Relaxed point defects in ZrTaBe2Si2 (P-3m1)

Each is one defect in a periodic cell, named by the atoms that it adds and removes. Nearby atoms may have rearranged, and its site needn't be the most stable one. Unless it was free, the lattice is the bulk crystal's, which may come from another functional.

One Zr vacancy (Be18Si18Ta9Zr8), relaxed in r2SCAN:
53
Lattice="5.5368 -3.1967 -6.8894 0 6.3933 -6.8894 5.5368 3.1967 6.8894" pbc="T T T"
Ta 5.537 3.197 -10.403
Be 5.537 1.042 -8.744
Si 3.705 2.139 -8.692
Si 7.369 2.139 -8.692
Be 3.671 4.274 -8.744
Be 7.403 4.274 -8.744
Si 5.537 5.312 -8.692
Si 5.537 -1.112 -8.56
Si 1.805 5.351 -8.56
Si 9.268 5.351 -8.56
Zr 3.667 0.042 -6.889
Zr 1.87 3.154 -6.889
Zr 5.537 3.197 -6.909
Be 5.537 -1.048 -5.058
Si 5.537 1.066 -5.103
Si 3.692 4.262 -5.103
Si 7.382 4.262 -5.103
Be 1.861 5.319 -5.058
Be 9.213 5.319 -5.058
Be 3.687 2.129 -5.044
Be 7.386 2.129 -5.044
Be 5.537 5.332 -5.044
Ta 3.68 -0.019 -3.445
Ta 7.393 -0.019 -3.445
Ta 1.824 3.197 -3.445
Ta 5.537 3.197 -3.445
Ta 9.25 3.197 -3.445
Ta 3.68 6.412 -3.445
Ta 7.393 6.412 -3.445
Be 1.861 1.074 -1.832
Be 5.537 1.061 -1.846
Be 9.213 1.074 -1.832
Si 3.692 2.131 -1.786
Si 7.382 2.131 -1.786
Be 3.687 4.265 -1.846
Be 7.386 4.265 -1.846
Si 5.537 5.327 -1.786
Be 5.537 7.442 -1.832
Zr 3.74 0 0
Zr 7.334 0 0
Zr 1.87 3.239 0
Zr 5.537 3.197 0.02
Zr 3.667 6.351 0
Si 1.805 1.042 1.671
Si 9.268 1.042 1.671
Si 5.537 7.505 1.671
Si 5.537 1.081 1.802
Si 3.705 4.254 1.802
Si 7.369 4.254 1.802
Be 3.671 2.119 1.854
Be 7.403 2.119 1.854
Be 5.537 5.351 1.854
Ta 5.537 3.197 3.513

One Ta vacancy (Be18Si18Ta8Zr9), relaxed in r2SCAN:
53
Lattice="5.5368 -3.1967 -6.8894 0 6.3933 -6.8894 5.5368 3.1967 6.8894" pbc="T T T"
Zr 5.537 3.197 -13.681
Be 5.537 1.042 -8.813
Si 3.703 2.138 -8.804
Si 7.371 2.138 -8.804
Be 3.671 4.274 -8.813
Be 7.403 4.274 -8.813
Si 5.537 5.314 -8.804
Si 5.537 -1.075 -8.632
Si 1.838 5.332 -8.632
Si 9.236 5.332 -8.632
Zr 5.537 3.197 -6.987
Zr 3.693 0 -6.889
Zr 7.381 0 -6.889
Zr 1.846 3.198 -6.889
Zr 9.227 3.198 -6.889
Zr 3.69 6.392 -6.889
Zr 7.383 6.392 -6.889
Si 5.537 1.075 -5.147
Be 3.692 2.132 -5.109
Be 7.381 2.132 -5.109
Si 3.699 4.258 -5.147
Si 7.374 4.258 -5.147
Be 5.537 5.326 -5.109
Be 5.537 -1.042 -4.966
Be 1.866 5.316 -4.966
Be 9.208 5.316 -4.966
Ta 5.537 3.197 -3.466
Ta 3.644 0.082 -3.445
Ta 7.43 0.082 -3.445
Ta 1.893 3.115 -3.445
Ta 9.181 3.115 -3.445
Ta 3.786 6.393 -3.445
Ta 7.288 6.393 -3.445
Be 1.844 1.065 -1.78
Be 5.537 1.053 -1.802
Be 9.229 1.065 -1.78
Si 3.701 2.137 -1.754
Si 7.372 2.137 -1.754
Be 3.68 4.268 -1.802
Be 7.393 4.268 -1.802
Si 5.537 5.316 -1.754
Be 5.537 7.46 -1.78
Zr 5.537 3.197 0
Si 5.537 1.077 1.754
Be 3.68 2.125 1.802
Be 7.393 2.125 1.802
Si 3.701 4.256 1.754
Si 7.372 4.256 1.754
Be 5.537 5.34 1.802
Si 1.834 1.059 1.915
Si 9.24 1.059 1.915
Si 5.537 7.472 1.915
Ta 5.537 3.197 3.466

One Be vacancy (Be17Si18Ta9Zr9), relaxed in r2SCAN:
53
Lattice="5.5368 -3.1967 -6.8894 0 6.3933 -6.8894 5.5368 3.1967 6.8894" pbc="T T T"
Ta 5.537 3.176 -10.31
Be 5.537 1.068 -8.726
Si 3.689 2.133 -8.668
Si 7.384 2.133 -8.668
Be 3.693 4.263 -8.712
Be 7.381 4.263 -8.712
Si 1.846 5.325 -8.668
Si 5.537 5.328 -8.673
Si 9.227 5.325 -8.668
Si 5.537 -1.066 -8.65
Zr 5.537 3.18 -6.878
Si 5.537 0.857 -5.091
Be 3.734 2.103 -5.055
Be 7.34 2.103 -5.055
Si 3.68 4.256 -5.107
Si 7.394 4.256 -5.107
Be 5.537 5.328 -5.05
Be 1.843 5.379 -5.055
Be 9.231 5.379 -5.055
Ta 5.537 3.176 -3.458
Ta 3.673 6.404 -3.458
Ta 7.4 6.404 -3.458
Ta 3.673 0.01 -3.421
Ta 7.4 0.01 -3.421
Ta 1.841 3.194 -3.446
Ta 9.232 3.194 -3.446
Be 1.848 1.064 -1.837
Be 5.537 1.064 -1.822
Be 9.225 1.064 -1.837
Si 3.694 2.132 -1.779
Si 7.38 2.132 -1.779
Be 3.693 4.263 -1.847
Be 7.381 4.263 -1.847
Si 5.537 5.328 -1.8
Be 5.537 7.457 -1.847
Zr 3.677 0.008 0.011
Zr 7.397 0.008 0.011
Zr 1.872 3.212 -0.028
Zr 5.537 3.204 0
Zr 9.201 3.212 -0.028
Zr 3.698 6.389 0
Zr 7.376 6.389 0
Zr 5.537 9.559 -0.028
Si 5.537 1.078 1.783
Si 1.665 1.17 1.798
Si 9.409 1.17 1.798
Be 3.646 2.108 1.834
Be 7.428 2.108 1.834
Si 3.684 4.258 1.779
Si 7.389 4.258 1.779
Be 5.537 5.328 1.83
Si 5.537 7.467 1.779
Ta 5.537 3.202 3.444

One Si vacancy (Be18Si17Ta9Zr9), relaxed in r2SCAN:
53
Lattice="5.5368 -3.1967 -6.8894 0 6.3933 -6.8894 5.5368 3.1967 6.8894" pbc="T T T"
Ta 5.513 3.185 -10.36
Be 5.659 5.257 -8.763
Si 5.529 -1.061 -8.677
Be 5.588 1.096 -8.732
Si 3.703 2.151 -8.679
Si 7.383 2.377 -8.698
Be 3.804 4.313 -8.728
Si 9.015 5.204 -8.698
Si 1.866 5.301 -8.684
Zr 5.512 3.177 -6.877
Si 7.386 4.26 -5.158
Si 5.538 1.066 -5.122
Be 3.695 2.129 -5.052
Be 7.386 2.127 -5.059
Si 3.692 4.257 -5.126
Be 1.852 5.328 -5.07
Be 5.538 5.327 -5.096
Be 9.233 5.327 -5.059
Be 5.54 -1.067 -5.034
Ta 7.381 0.026 -3.471
Ta 5.55 3.207 -3.46
Ta 3.732 6.37 -3.483
Ta 7.38 6.377 -3.46
Ta 3.71 -0.011 -3.443
Ta 1.849 3.212 -3.437
Ta 9.222 3.2 -3.446
Be 5.549 0.942 -1.838
Be 9.227 1.006 -1.843
Be 1.854 1.061 -1.848
Si 3.725 2.126 -1.794
Si 7.371 2.111 -1.789
Be 3.645 4.288 -1.842
Be 7.392 4.257 -1.837
Si 5.535 5.329 -1.786
Be 5.491 7.486 -1.842
Zr 3.701 -0.006 -0.018
Zr 7.387 0.031 0.012
Zr 1.852 3.209 -0.019
Zr 5.546 3.2 -0.005
Zr 9.225 3.199 -0.009
Zr 3.729 6.371 0.027
Zr 7.384 6.384 -0.005
Zr 5.529 9.578 -0.019
Si 1.847 1.065 1.788
Si 5.542 1.068 1.764
Si 9.228 1.065 1.767
Be 3.694 2.126 1.819
Be 7.386 2.129 1.837
Si 3.69 4.254 1.785
Si 7.389 4.258 1.799
Be 5.539 5.327 1.84
Si 5.543 7.465 1.785
Ta 5.525 3.186 3.452
